Relaxed surfaces of Co5Fe4 (I4/mmm)

Miller indices refer to the conventional cell with roughly a = 2.8 Å, c = 25.5 Å. A slab's termination, or an adsorbate's site, needn't be the most stable one. Unless it was free, the lattice is the bulk crystal's, which may come from another functional.

A (1 0 11) slab (30 Co and 24 Fe atoms, net moment 124.7 μB), relaxed in r2SCAN:
54
Lattice="2.8318 0 0 -1.4159 20.1256 0 0 0 24.679" pbc="T T F"
Co 0 12.599 7.162
Fe 1.416 14.545 7.291
Co 0 16.531 7.546
Fe 1.416 18.538 7.671
Co 1.416 0.393 7.95
Fe 0 2.391 8.062
Co 1.416 4.37 8.342
Fe 0 6.366 8.441
Co 1.416 8.369 8.749
Co 0 10.362 8.839
Fe 1.416 12.334 9.013
Co 0 14.354 9.277
Fe 1.416 16.348 9.445
Co 0 18.339 9.668
Fe 0 0.211 9.855
Co 1.416 2.196 10.057
Fe 0 4.2 10.25
Co 1.416 6.175 10.42
Co 0 8.166 10.647
Fe 1.416 10.154 10.785
Co 0 12.163 11.042
Fe 1.416 14.147 11.244
Co 0 16.148 11.454
Fe 1.416 18.152 11.662
Co 1.416 0.008 11.866
Fe 0 2.015 12.049
Co 1.416 3.985 12.244
Co 0 5.989 12.435
Fe 1.416 7.959 12.63
Co 0 9.966 12.813
Fe 1.416 11.948 13.017
Co 0 13.951 13.225
Fe 1.416 15.952 13.435
Co 0 17.937 13.637
Fe 1.416 19.946 13.894
Co 1.416 1.808 14.032
Co 0 3.799 14.259
Fe 1.416 5.774 14.429
Co 0 7.778 14.622
Fe 1.416 9.763 14.824
Co 0 11.761 15.011
Fe 1.416 13.752 15.234
Co 0 15.746 15.402
Fe 1.416 17.766 15.666
Co 0 19.737 15.84
Co 0 1.605 15.93
Fe 1.416 3.608 16.238
Co 0 5.603 16.337
Fe 1.416 7.583 16.617
Co 0 9.581 16.729
Fe 1.416 11.562 17.008
Co 0 13.569 17.133
Fe 1.416 15.555 17.388
Co 0 17.501 17.517

A (107) slab (25 Co and 20 Fe atoms, net moment 104.4 μB), relaxed in r2SCAN:
45
Lattice="2.8318 0 0 -1.4159 16.1462 0 0 0 25.0869" pbc="T T F"
Co 0 4.455 7.217
Fe 1.416 2.494 7.383
Co 0 0.513 7.663
Fe 0 14.665 7.831
Co 1.416 12.677 8.15
Fe 0 10.691 8.317
Co 1.416 8.708 8.648
Fe 0 6.706 8.758
Co 1.416 4.73 9.077
Co 0 2.724 9.343
Fe 1.416 0.755 9.568
Co 1.416 14.903 9.813
Fe 0 12.919 10.045
Co 1.416 10.929 10.315
Fe 0 8.936 10.538
Co 1.416 6.947 10.787
Fe 0 4.957 11.06
Co 1.416 2.994 11.319
Co 0 0.983 11.553
Fe 0 15.168 11.801
Co 1.416 13.161 12.047
Fe 0 11.181 12.305
Co 1.416 9.193 12.543
Fe 0 7.205 12.782
Co 1.416 5.225 13.04
Fe 0 3.219 13.286
Co 1.416 1.258 13.534
Co 1.416 15.392 13.768
Fe 0 13.429 14.027
Co 1.416 11.44 14.299
Fe 0 9.451 14.548
Co 1.416 7.457 14.772
Fe 0 5.467 15.042
Co 1.416 3.484 15.274
Fe 0 1.485 15.519
Co 0 15.663 15.744
Co 1.416 13.656 16.01
Fe 0 11.68 16.329
Co 1.416 9.678 16.439
Fe 0 7.695 16.77
Co 1.416 5.709 16.936
Fe 0 3.722 17.256
Co 1.416 1.727 17.424
Fe 1.416 15.892 17.704
Co 0 13.931 17.87

A (103) slab (20 Co and 16 Fe atoms, net moment 84.7 μB), relaxed in r2SCAN with the first 12 atoms held:
36
Lattice="2.8318 0 0 -1.4159 13.4355 0 0 0 24.0005" pbc="T T F"
Co 0 3.57 10.65
Co 1.416 8.065 10.655
Fe 0 12.548 10.657
Fe 0 6.249 11.542
Co 1.416 10.75 11.55
Fe 1.416 1.815 11.557
Co 0 -0.001 12.445
Fe 0 8.951 12.443
Co 1.416 4.494 12.45
Co 0 2.675 13.336
Co 1.416 7.169 13.342
Fe 0 11.653 13.343
Co 0 1.901 7.188
Co 1.416 6.262 7.208
Fe 0 10.746 7.156
Fe 1.416 0.072 7.919
Co 0 4.47 7.934
Co 1.416 8.993 7.992
Fe 0 7.158 8.836
Co 1.416 11.681 8.842
Fe 1.416 2.701 8.873
Fe 0 9.845 9.739
Co 0 0.889 9.761
Co 1.416 5.358 9.756
Fe 1.416 0.913 14.244
Fe 0 5.37 14.243
Co 1.416 9.862 14.234
Co 1.416 3.56 15.138
Fe 0 8.043 15.168
Co 1.416 12.525 15.152
Co 0 1.76 16.009
Co 1.416 6.218 15.996
Fe 0 10.708 16.063
Fe 1.416 0.033 16.838
Fe 0 4.44 16.824
Co 1.416 8.932 16.818

A (1 0 13) slab (35 Co and 28 Fe atoms, net moment 145.3 μB), relaxed in r2SCAN:
63
Lattice="2.8318 0 0 -1.4159 22.389 0 0 0 26.6551" pbc="T T F"
Co 0 11.36 7.168
Fe 1.416 13.264 7.467
Co 0 15.226 7.888
Fe 1.416 17.204 8.176
Co 0 19.148 8.612
Co 0 9.035 8.727
Fe 1.416 21.125 8.873
Fe 1.416 10.916 8.999
Co 1.416 0.685 9.298
Co 0 12.919 9.431
Fe 0 2.666 9.542
Fe 1.416 14.881 9.767
Co 1.416 4.641 9.997
Co 0 6.617 10.236
Co 0 16.844 10.154
Fe 1.416 8.583 10.549
Fe 1.416 18.815 10.499
Co 0 20.777 10.848
Co 0 10.588 11.013
Fe 0 0.368 11.187
Fe 1.416 12.543 11.365
Co 1.416 2.325 11.502
Co 0 14.521 11.752
Co 0 4.292 11.872
Fe 1.416 16.495 12.13
Fe 1.416 6.268 12.158
Co 0 18.454 12.488
Co 0 8.247 12.571
Fe 1.416 20.438 12.821
Fe 1.416 10.205 12.941
Co 1.416 0 13.159
Co 0 12.185 13.328
Co 0 1.981 13.496
Fe 1.416 14.166 13.714
Fe 1.416 3.932 13.834
Co 0 16.124 14.084
Co 0 5.917 14.167
Fe 1.416 7.876 14.525
Fe 1.416 18.103 14.498
Co 0 20.078 14.783
Co 0 9.85 14.903
Co 1.416 22.046 15.153
Fe 1.416 11.828 15.29
Fe 1.416 1.613 15.468
Co 0 13.782 15.642
Co 0 3.594 15.807
Fe 1.416 15.788 16.106
Fe 1.416 5.556 16.156
Co 0 17.754 16.419
Co 0 7.526 16.501
Co 1.416 19.73 16.658
Fe 1.416 9.489 16.888
Fe 0 21.704 17.113
Co 0 11.451 17.224
Co 0 1.296 17.357
Fe 1.416 13.455 17.656
Fe 1.416 3.246 17.782
Co 0 15.336 17.928
Co 0 5.222 18.043
Fe 1.416 7.166 18.479
Co 0 9.144 18.767
Fe 1.416 11.107 19.188
Co 0 13.011 19.487

A (1 0 13) slab (35 Co and 28 Fe atoms, net moment 146.7 μB), relaxed in r2SCAN:
63
Lattice="2.8318 0 0 -1.4159 22.389 0 0 0 25.2421" pbc="T T F"
Co 0 12.914 7.195
Fe 0 2.767 7.342
Fe 1.416 14.847 7.469
Co 1.416 4.631 7.695
Co 0 16.808 7.87
Co 0 6.606 8.012
Fe 1.416 18.794 8.156
Fe 1.416 8.58 8.32
Co 0 20.737 8.575
Co 0 10.567 8.702
Fe 0 0.333 8.822
Fe 1.416 12.524 9.021
Co 1.416 2.305 9.188
Co 0 14.508 9.435
Co 0 4.301 9.617
Fe 1.416 16.486 9.754
Fe 1.416 6.264 9.908
Co 0 18.449 10.126
Co 0 8.246 10.283
Fe 1.416 20.436 10.474
Fe 1.416 10.22 10.618
Co 1.416 0.009 10.796
Co 0 12.187 11.03
Co 0 1.977 11.189
Fe 1.416 14.156 11.382
Fe 1.416 3.928 11.546
Co 0 16.127 11.735
Co 0 5.92 11.903
Fe 1.416 18.114 12.103
Fe 1.416 7.89 12.253
Co 0 20.06 12.452
Co 0 9.857 12.621
Co 1.416 22.043 12.79
Fe 1.416 11.824 12.989
Fe 1.416 1.601 13.139
Co 0 13.794 13.339
Co 0 3.587 13.507
Fe 1.416 15.786 13.696
Fe 1.416 5.558 13.86
Co 0 17.737 14.053
Co 0 7.527 14.212
Co 1.416 19.705 14.446
Fe 1.416 9.494 14.624
Fe 0 21.668 14.769
Co 0 11.469 14.959
Co 0 1.265 15.117
Fe 1.416 13.45 15.334
Fe 1.416 3.228 15.488
Co 0 15.413 15.625
Co 0 5.206 15.807
Co 1.416 17.41 16.055
Fe 1.416 7.191 16.221
Fe 0 19.382 16.42
Co 0 9.148 16.541
Co 1.416 21.366 16.668
Fe 1.416 11.135 16.922
Fe 1.416 0.921 17.086
Co 0 13.109 17.23
Co 0 2.906 17.372
Co 1.416 15.084 17.547
Fe 1.416 4.867 17.773
Fe 0 16.948 17.9
Co 0 6.801 18.047

A (105) slab (25 Co and 20 Fe atoms, net moment 105.1 μB), relaxed in r2SCAN with the first 17 atoms held:
45
Lattice="2.8318 0 0 -1.4159 14.5804 0 0 0 26.2275" pbc="T T F"
Fe 0 13.503 10.929
Co 1.416 5.231 11.193
Co 1.416 11.555 11.466
Fe 0 3.283 11.731
Fe 0 9.638 12.021
Co 1.416 1.391 12.3
Co 1.416 7.706 12.568
Co 1.416 14.02 12.836
Fe 0 5.773 13.114
Fe 0 12.128 13.404
Co 1.416 3.857 13.669
Co 1.416 10.18 13.942
Fe 0 1.908 14.206
Fe 0 8.263 14.497
Co 1.416 0.016 14.775
Co 1.416 6.331 15.043
Co 1.416 12.645 15.311
Fe 0 12.336 7.148
Co 1.416 4.142 7.468
Co 1.416 10.494 7.707
Co 0 2.274 7.991
Fe 0 8.539 8.167
Fe 1.416 0.294 8.387
Co 1.416 6.602 8.723
Co 1.416 12.953 8.975
Fe 0 4.686 9.245
Fe 0 11.009 9.559
Co 1.416 2.761 9.847
Co 1.416 9.072 10.091
Co 0 0.811 10.317
Fe 0 7.138 10.603
Fe 0 4.409 15.625
Fe 0 10.746 15.896
Co 1.416 2.48 16.146
Co 1.416 8.807 16.402
Fe 0 0.538 16.676
Fe 0 6.867 17.006
Co 0 13.18 17.252
Co 1.416 4.946 17.501
Co 1.416 11.269 17.769
Fe 0 3.004 18.065
Fe 0 9.342 18.321
Co 1.416 1.047 18.533
Co 1.416 7.442 18.784
Fe 1.416 13.752 19.065

A (104) slab (40 Co and 32 Fe atoms, net moment 168.4 μB), relaxed in r2SCAN with the first 28 atoms held:
72
Lattice="2.8318 0 0 0 27.8959 0 0 0 24.3465" pbc="T T F"
Fe 0 14.099 10.236
Fe 1.416 24.87 10.374
Fe 0 7.744 10.511
Co 1.416 18.537 10.658
Co 0 1.436 10.807
Co 1.416 12.223 10.952
Co 0 23.01 11.096
Co 1.416 5.91 11.245
Fe 0 16.703 11.393
Fe 1.416 27.472 11.53
Fe 0 10.347 11.667
Fe 1.416 21.117 11.805
Co 0 4.014 11.952
Co 1.416 14.81 12.101
Co 0 25.596 12.246
Co 1.416 8.487 12.39
Co 0 19.283 12.539
Fe 1.416 2.18 12.687
Fe 0 12.95 12.824
Fe 1.416 23.72 12.961
Fe 0 6.594 13.099
Co 1.416 17.387 13.246
Co 0 0.287 13.395
Co 1.416 11.073 13.54
Co 0 21.86 13.684
Co 1.416 4.76 13.833
Fe 0 15.553 13.98
Fe 1.416 26.323 14.118
Co 0 27.884 7.193
Co 1.416 10.781 7.332
Co 0 21.585 7.487
Fe 1.416 4.484 7.596
Fe 0 15.219 7.726
Fe 1.416 26.058 7.822
Fe 0 8.931 7.963
Co 1.416 19.782 8.182
Co 0 2.642 8.261
Co 1.416 13.415 8.412
Co 0 24.175 8.548
Co 1.416 7.057 8.682
Fe 0 17.851 8.763
Fe 1.416 0.745 8.902
Fe 0 11.517 9.048
Fe 1.416 22.308 9.2
Co 0 5.2 9.358
Co 1.416 15.989 9.496
Co 0 26.751 9.685
Co 1.416 9.633 9.823
Co 0 20.432 9.98
Fe 1.416 3.314 10.086
Fe 0 9.206 14.261
Fe 1.416 19.975 14.386
Co 0 2.866 14.511
Co 1.416 13.662 14.669
Co 0 24.421 14.846
Co 1.416 7.311 14.996
Co 0 18.089 15.134
Fe 1.416 0.994 15.286
Fe 0 11.781 15.444
Fe 1.416 22.553 15.61
Fe 0 5.447 15.728
Co 1.416 16.232 15.807
Co 0 26.996 15.946
Co 1.416 9.884 16.084
Co 0 20.633 16.181
Co 1.416 3.513 16.311
Fe 0 14.364 16.529
Fe 1.416 25.188 16.619
Fe 0 8.077 16.766
Fe 1.416 18.812 16.891
Co 0 1.706 17.002
Co 1.416 12.514 17.16

A (105) slab (25 Co and 20 Fe atoms, net moment 104.7 μB), relaxed in r2SCAN:
45
Lattice="2.8318 0 0 -1.4159 14.5804 0 0 0 27.3199" pbc="T T F"
Fe 1.416 0.277 7.193
Co 1.416 12.997 7.724
Fe 0 11.021 8.164
Co 1.416 2.785 8.567
Co 1.416 9.107 8.767
Co 0 0.893 8.993
Fe 0 7.165 9.247
Fe 0 13.501 9.574
Co 1.416 5.226 9.811
Co 1.416 11.562 10.087
Fe 0 3.312 10.357
Fe 0 9.631 10.609
Co 1.416 1.388 10.96
Co 1.416 7.697 11.169
Co 1.416 14.036 11.472
Fe 0 5.765 11.696
Fe 0 12.118 12.019
Co 1.416 3.861 12.313
Co 1.416 10.172 12.545
Fe 0 1.925 12.847
Fe 0 8.249 13.098
Co 1.416 0.016 13.406
Co 1.416 6.331 13.66
Co 1.416 12.646 13.914
Fe 0 4.412 14.222
Fe 0 10.737 14.473
Co 1.416 2.489 14.775
Co 1.416 8.801 15.007
Fe 0 0.543 15.301
Fe 0 6.896 15.624
Co 0 13.205 15.848
Co 1.416 4.965 16.151
Co 1.416 11.274 16.36
Fe 0 3.03 16.711
Fe 0 9.35 16.963
Co 1.416 1.099 17.233
Co 1.416 7.435 17.508
Fe 1.416 13.74 17.745
Fe 0 5.496 18.073
Co 0 11.768 18.327
Co 1.416 3.554 18.553
Co 1.416 9.876 18.753
Fe 0 1.641 19.156
Co 0 14.245 19.596
Fe 1.416 12.385 20.127

A (103) slab (20 Co and 16 Fe atoms, net moment 84.7 μB), relaxed in r2SCAN:
36
Lattice="2.8318 0 0 -1.4159 13.4355 0 0 0 23.9998" pbc="T T F"
Fe 1.416 0.885 7.162
Co 0 5.416 7.205
Co 1.416 9.864 7.185
Fe 1.416 3.628 7.937
Fe 0 8.076 7.967
Co 1.416 12.573 8.003
Co 0 1.813 8.847
Fe 0 10.748 8.834
Co 1.416 6.29 8.869
Fe 0 13.427 9.747
Co 0 4.461 9.759
Co 1.416 8.948 9.777
Fe 1.416 2.706 10.658
Fe 0 7.154 10.672
Co 1.416 11.638 10.667
Co 0 0.894 11.54
Co 1.416 5.386 11.556
Fe 0 9.852 11.555
Co 0 3.573 12.444
Fe 0 12.543 12.445
Co 1.416 8.065 12.46
Fe 1.416 1.805 13.328
Fe 0 6.254 13.342
Co 1.416 10.757 13.332
Co 0 0.011 14.223
Co 1.416 4.498 14.241
Fe 0 8.968 14.252
Co 0 2.669 15.131
Co 1.416 7.146 15.153
Fe 0 11.647 15.166
Fe 1.416 0.883 16.033
Co 1.416 9.822 15.997
Fe 0 5.331 16.063
Co 1.416 3.543 16.795
Fe 0 8.074 16.838
Co 1.416 12.53 16.815

A (100) slab (40 Co and 32 Fe atoms, net moment 169.5 μB), relaxed in r2SCAN:
72
Lattice="2.8318 0 0 0 25.4927 0 0 0 24.0512" pbc="T T F"
Fe 0 11.385 7.115
Fe 0 14.107 7.115
Co 0 0 7.171
Co 0 2.865 7.179
Co 0 5.609 7.172
Fe 0 8.449 7.154
Fe 0 17.043 7.154
Co 0 19.884 7.172
Co 0 22.627 7.179
Fe 1.416 1.417 8.435
Co 1.416 7.063 8.447
Co 1.416 18.429 8.447
Fe 1.416 24.076 8.435
Fe 1.416 4.238 8.475
Co 1.416 9.911 8.45
Co 1.416 12.746 8.484
Co 1.416 15.581 8.45
Fe 1.416 21.255 8.475
Co 0 0 9.933
Co 0 2.824 9.943
Co 0 5.654 9.936
Fe 0 8.483 9.914
Fe 0 11.323 9.912
Fe 0 14.17 9.912
Fe 0 17.009 9.914
Co 0 19.839 9.936
Co 0 22.669 9.943
Fe 1.416 1.416 11.304
Fe 1.416 4.262 11.31
Co 1.416 7.092 11.299
Co 1.416 9.915 11.302
Co 1.416 12.746 11.305
Co 1.416 15.577 11.302
Co 1.416 18.401 11.299
Fe 1.416 21.231 11.31
Fe 1.416 24.077 11.304
Co 0 0 12.747
Co 0 2.831 12.749
Fe 0 8.485 12.741
Fe 0 11.33 12.747
Fe 0 14.162 12.747
Fe 0 17.008 12.741
Co 0 22.662 12.749
Co 0 5.654 12.752
Co 0 19.839 12.752
Fe 1.416 1.423 14.139
Fe 1.416 4.263 14.137
Co 1.416 7.092 14.116
Co 1.416 9.923 14.108
Co 1.416 12.746 14.118
Co 1.416 15.57 14.108
Co 1.416 18.4 14.116
Fe 1.416 21.23 14.137
Fe 1.416 24.069 14.139
Co 0 0 15.567
Co 0 2.835 15.601
Co 0 5.683 15.604
Fe 0 8.508 15.576
Fe 0 11.329 15.616
Fe 0 14.163 15.616
Fe 0 16.984 15.576
Co 0 19.81 15.604
Co 0 22.658 15.601
Fe 1.416 1.361 16.936
Fe 1.416 4.297 16.898
Co 1.416 7.138 16.879
Co 1.416 9.881 16.872
Co 1.416 12.746 16.88
Co 1.416 15.612 16.872
Co 1.416 18.355 16.879
Fe 1.416 21.196 16.898
Fe 1.416 24.132 16.936

A (104) slab (40 Co and 32 Fe atoms, net moment 169.3 μB), relaxed in r2SCAN:
72
Lattice="2.8318 0 0 0 27.8959 0 0 0 24.3538" pbc="T T F"
Fe 0 10.361 7.18
Fe 1.416 21.071 7.286
Co 0 4.05 7.509
Co 1.416 14.912 7.633
Co 0 25.592 7.73
Co 1.416 8.567 7.901
Co 0 19.276 7.983
Fe 1.416 2.209 8.125
Fe 0 13.029 8.203
Fe 1.416 23.752 8.313
Fe 0 6.627 8.482
Co 1.416 17.359 8.59
Co 0 0.3 8.809
Co 1.416 11.128 8.95
Co 0 21.857 9.052
Co 1.416 4.775 9.243
Fe 0 15.549 9.392
Fe 1.416 26.325 9.458
Fe 0 9.218 9.691
Fe 1.416 19.946 9.788
Co 0 2.877 9.984
Co 1.416 13.665 10.113
Co 0 24.426 10.215
Co 1.416 7.337 10.391
Co 0 18.098 10.497
Fe 1.416 1.003 10.628
Fe 0 11.811 10.834
Fe 1.416 22.564 10.929
Fe 0 5.464 11.129
Co 1.416 16.237 11.254
Co 0 27.014 11.373
Co 1.416 9.941 11.558
Co 0 20.699 11.65
Co 1.416 3.614 11.834
Fe 0 14.404 11.987
Fe 1.416 25.162 12.081
Fe 0 8.058 12.272
Fe 1.416 18.816 12.367
Co 0 1.71 12.52
Co 1.416 12.521 12.704
Co 0 23.279 12.795
Co 1.416 6.206 12.981
Co 0 16.983 13.099
Fe 1.416 27.757 13.225
Fe 0 10.656 13.425
Fe 1.416 21.409 13.519
Fe 0 4.321 13.726
Co 1.416 15.122 13.857
Co 0 25.883 13.962
Co 1.416 8.794 14.139
Co 0 19.555 14.241
Co 1.416 2.447 14.37
Fe 0 13.274 14.565
Fe 1.416 24.002 14.662
Fe 0 6.895 14.896
Fe 1.416 17.671 14.962
Co 0 0.549 15.111
Co 1.416 11.363 15.302
Co 0 22.092 15.403
Co 1.416 5.024 15.544
Co 0 15.861 15.764
Fe 1.416 26.593 15.872
Fe 0 9.469 16.04
Fe 0 3.115 16.229
Fe 1.416 20.192 16.151
Co 1.416 13.944 16.371
Co 0 24.653 16.453
Co 1.416 7.628 16.623
Co 0 18.308 16.721
Co 1.416 1.274 16.845
Fe 0 12.149 17.067
Fe 1.416 22.859 17.173

A (102) slab (40 Co and 32 Fe atoms, net moment 169.1 μB), relaxed in r2SCAN:
72
Lattice="2.8318 0 0 0 26.1142 0 0 0 25.0429" pbc="T T F"
Co 0 22.117 7.192
Fe 1.416 3.255 7.332
Fe 0 10.442 7.46
Co 1.416 17.711 7.654
Co 0 24.857 7.799
Co 1.416 6.038 7.953
Fe 0 13.221 8.036
Fe 1.416 20.439 8.141
Co 0 1.589 8.332
Co 1.416 8.786 8.469
Fe 0 16.004 8.569
Fe 1.416 23.204 8.736
Co 0 4.354 8.889
Co 1.416 11.548 9.042
Co 0 18.751 9.221
Fe 1.416 25.956 9.322
Fe 0 7.07 9.512
Co 1.416 14.29 9.653
Co 0 21.488 9.861
Fe 1.416 2.61 9.983
Fe 0 9.81 10.128
Co 1.416 17.029 10.291
Co 0 24.264 10.485
Co 1.416 5.388 10.637
Fe 0 12.605 10.761
Fe 1.416 19.8 10.921
Co 0 0.914 11.063
Co 1.416 8.146 11.235
Fe 0 15.381 11.367
Fe 1.416 22.582 11.523
Co 0 3.684 11.663
Co 1.416 10.911 11.813
Co 0 18.137 11.985
Fe 1.416 25.351 12.13
Fe 0 6.444 12.298
Co 1.416 13.674 12.43
Co 0 20.892 12.613
Fe 1.416 2.008 12.745
Fe 0 9.214 12.912
Co 1.416 16.428 13.057
Co 0 23.654 13.229
Co 1.416 4.768 13.38
Fe 0 11.983 13.52
Fe 1.416 19.184 13.676
Co 0 0.305 13.808
Co 1.416 7.537 13.979
Fe 0 14.765 14.122
Fe 1.416 21.961 14.282
Co 0 3.063 14.406
Co 1.416 10.301 14.558
Co 0 17.536 14.752
Fe 1.416 24.755 14.915
Fe 0 5.841 15.06
Co 1.416 13.077 15.182
Co 0 20.275 15.39
Fe 1.416 1.381 15.531
Fe 0 8.609 15.721
Co 1.416 15.814 15.822
Co 0 23.017 16.001
Co 1.416 4.097 16.154
Fe 0 11.361 16.307
Fe 1.416 18.561 16.474
Co 0 25.779 16.574
Co 1.416 6.862 16.711
Fe 0 14.126 16.901
Fe 1.416 21.344 17.007
Co 0 2.413 17.09
Co 1.416 9.708 17.243
Co 0 16.855 17.389
Fe 1.416 24.123 17.583
Fe 0 5.196 17.711
Co 1.416 12.448 17.851

A (1 0 15) slab (35 Co and 28 Fe atoms, net moment 145.4 μB), relaxed in r2SCAN:
63
Lattice="2.8318 0 0 -1.4159 24.7696 0 0 0 26.7442" pbc="T T F"
Co 0 10.271 7.181
Fe 1.416 12.162 7.605
Co 0 14.088 8.151
Co 0 7.882 8.553
Fe 1.416 16.043 8.584
Fe 1.416 9.716 8.982
Co 0 17.949 9.152
Co 0 11.686 9.537
Fe 1.416 19.889 9.559
Co 0 5.387 9.992
Fe 1.416 13.621 10.005
Co 0 21.815 10.073
Fe 1.416 7.27 10.365
Fe 1.416 23.769 10.437
Co 0 15.552 10.526
Co 1.416 0.942 11.008
Co 0 9.254 10.959
Fe 1.416 17.495 11.022
Co 0 2.905 11.35
Fe 1.416 11.179 11.442
Co 0 19.421 11.507
Fe 1.416 4.848 11.79
Fe 1.416 21.38 11.937
Co 0 13.125 11.956
Co 0 6.814 12.365
Co 0 23.31 12.381
Fe 1.416 15.072 12.472
Co 0 0.481 12.854
Fe 1.416 8.737 12.852
Co 0 16.997 12.964
Fe 1.416 2.436 13.251
Co 0 10.69 13.372
Fe 1.416 18.944 13.494
Co 0 4.384 13.781
Fe 1.416 12.643 13.892
Co 0 20.9 13.89
Fe 1.416 6.309 14.272
Co 0 14.566 14.379
Co 1.416 22.84 14.364
Fe 1.416 0.001 14.808
Co 0 8.256 14.789
Fe 1.416 16.533 14.955
Co 0 1.959 15.238
Fe 1.416 10.202 15.302
Co 0 18.476 15.395
Fe 1.416 3.885 15.723
Co 1.416 20.439 15.737
Co 0 12.127 15.786
Co 0 5.829 16.218
Fe 0 22.381 16.307
Fe 1.416 14.111 16.379
Fe 1.416 7.76 16.739
Co 1.416 24.336 16.671
Co 0 15.994 16.752
Fe 1.416 1.492 17.185
Co 0 9.694 17.207
Co 0 3.432 17.592
Fe 1.416 11.665 17.763
Fe 1.416 5.337 18.16
Co 0 13.499 18.191
Co 0 7.292 18.594
Fe 1.416 9.219 19.14
Co 0 11.11 19.563

A (1 1 10) slab (35 Co and 28 Fe atoms, net moment 147.1 μB), relaxed in r2SCAN:
63
Lattice="4.0047 0 0 0 16.2082 0 0 0 24.9783" pbc="T T F"
Fe 0 11.22 7.193
Fe 2.002 14.596 7.384
Co 0 1.765 7.559
Co 2.002 5.362 7.716
Co 0 8.808 7.871
Co 2.002 12.245 8.037
Co 0 15.721 8.208
Fe 2.002 2.972 8.331
Fe 0 6.435 8.533
Fe 2.002 9.907 8.595
Fe 0 13.382 8.73
Co 2.002 0.644 8.935
Co 0 4.086 9.128
Co 2.002 7.57 9.31
Co 0 11.027 9.524
Co 2.002 14.468 9.695
Fe 0 1.719 9.854
Fe 2.002 5.202 10.014
Fe 0 8.679 10.197
Fe 2.002 12.143 10.418
Co 0 15.591 10.595
Co 2.002 2.85 10.74
Co 0 6.314 10.927
Co 2.002 9.78 11.087
Co 0 13.233 11.255
Fe 2.002 0.481 11.421
Fe 0 3.96 11.596
Fe 2.002 7.438 11.779
Fe 0 10.907 11.972
Co 2.002 14.363 12.138
Co 0 1.616 12.317
Co 2.002 5.076 12.489
Co 0 8.537 12.661
Co 2.002 11.998 12.841
Fe 0 15.454 13.006
Fe 2.002 2.715 13.2
Fe 0 6.193 13.382
Fe 2.002 9.672 13.558
Co 0 13.128 13.723
Co 2.002 0.373 13.891
Co 0 3.839 14.052
Co 2.002 7.303 14.238
Co 0 10.77 14.384
Fe 2.002 14.218 14.56
Fe 0 1.474 14.782
Fe 2.002 4.951 14.965
Fe 0 8.434 15.124
Co 2.002 11.893 15.283
Co 0 15.335 15.454
Co 2.002 2.583 15.668
Co 0 6.067 15.851
Co 2.002 9.509 16.044
Fe 0 12.979 16.248
Fe 2.002 0.246 16.383
Fe 0 3.718 16.446
Fe 2.002 7.181 16.648
Co 0 10.64 16.77
Co 2.002 14.117 16.941
Co 0 1.344 17.107
Co 2.002 4.791 17.262
Co 0 8.388 17.419
Fe 2.002 11.765 17.594
Fe 0 15.141 17.786

A (101) slab (20 Co and 16 Fe atoms, net moment 84.4 μB), relaxed in r2SCAN:
36
Lattice="2.8318 0 0 -1.4159 12.8247 0 0 0 25.0834" pbc="T T F"
Fe 1.416 1.273 7.153
Fe 1.416 4.144 7.475
Co 1.416 6.954 7.794
Co 1.416 9.649 8.105
Co 1.416 12.57 8.332
Co 0 2.547 8.607
Co 0 5.348 8.928
Fe 0 8.143 9.26
Fe 0 10.93 9.504
Fe 1.416 0.922 9.872
Fe 1.416 3.773 10.222
Co 1.416 6.588 10.551
Co 1.416 9.398 10.862
Co 1.416 12.193 11.134
Co 0 2.184 11.427
Co 0 4.995 11.743
Fe 0 7.816 12.072
Fe 0 10.642 12.387
Fe 1.416 0.62 12.697
Fe 1.416 3.446 13.011
Co 1.416 6.266 13.34
Co 1.416 9.077 13.657
Co 1.416 11.894 13.95
Co 0 1.863 14.222
Co 0 4.674 14.533
Fe 0 7.488 14.862
Fe 0 10.34 15.212
Fe 1.416 0.332 15.58
Fe 1.416 3.118 15.824
Co 1.416 5.914 16.156
Co 1.416 8.714 16.477
Co 1.416 11.516 16.752
Co 0 1.613 16.978
Co 0 4.308 17.29
Fe 0 7.118 17.608
Fe 0 9.989 17.931

A (1 1 14) slab (40 Co and 32 Fe atoms, net moment 168.5 μB), relaxed in r2SCAN with the first 28 atoms held:
72
Lattice="4.0047 0 0 0 18.9455 0 0 0 24.7835" pbc="T T F"
Co 0 7.424 10.372
Co 2.002 15.67 10.511
Co 0 4.97 10.65
Fe 2.002 13.23 10.805
Fe 0 2.562 10.978
Co 2.002 10.803 11.112
Co 0 0.11 11.258
Fe 2.002 8.351 11.392
Fe 0 16.628 11.565
Co 2.002 5.943 11.719
Co 0 14.188 11.858
Co 2.002 3.489 11.997
Fe 0 11.749 12.152
Fe 2.002 1.08 12.325
Co 0 9.321 12.459
Co 2.002 17.574 12.605
Fe 0 6.87 12.739
Fe 2.002 15.146 12.912
Co 0 4.461 13.066
Co 2.002 12.707 13.205
Co 0 2.007 13.344
Fe 2.002 10.268 13.499
Fe 0 18.544 13.672
Co 2.002 7.84 13.806
Co 0 16.092 13.952
Fe 2.002 5.388 14.086
Fe 0 13.665 14.259
Co 2.002 2.98 14.414
Co 0 15.268 7.21
Co 2.002 4.551 7.354
Fe 0 12.757 7.457
Fe 2.002 2.086 7.623
Co 0 10.345 7.778
Co 2.002 18.588 7.923
Co 0 7.921 8.123
Fe 2.002 16.165 8.191
Fe 0 5.485 8.337
Co 2.002 13.749 8.41
Co 0 3.067 8.556
Fe 2.002 11.322 8.631
Fe 0 0.648 8.805
Co 2.002 8.898 9
Co 2.002 6.483 9.232
Co 0 17.17 9.151
Fe 0 14.722 9.442
Fe 2.002 4.049 9.614
Co 0 12.286 9.767
Co 2.002 1.597 9.918
Fe 0 9.841 10.043
Fe 2.002 18.117 10.202
Co 0 11.221 14.558
Co 2.002 0.542 14.663
Fe 0 8.777 14.855
Fe 2.002 17.052 15.02
Co 0 6.348 15.137
Co 2.002 14.608 15.291
Fe 0 3.862 15.535
Fe 2.002 12.143 15.708
Co 0 1.473 15.789
Co 2.002 9.734 15.925
Co 0 18.001 16.063
Fe 2.002 7.299 16.24
Co 2.002 4.911 16.397
Fe 0 15.579 16.408
Co 0 13.171 16.56
Fe 2.002 2.519 16.737
Co 2.002 0.021 16.898
Fe 0 10.779 16.891
Co 0 8.243 17.104
Co 2.002 16.532 17.287
Fe 0 5.769 17.41
Fe 2.002 14.076 17.565
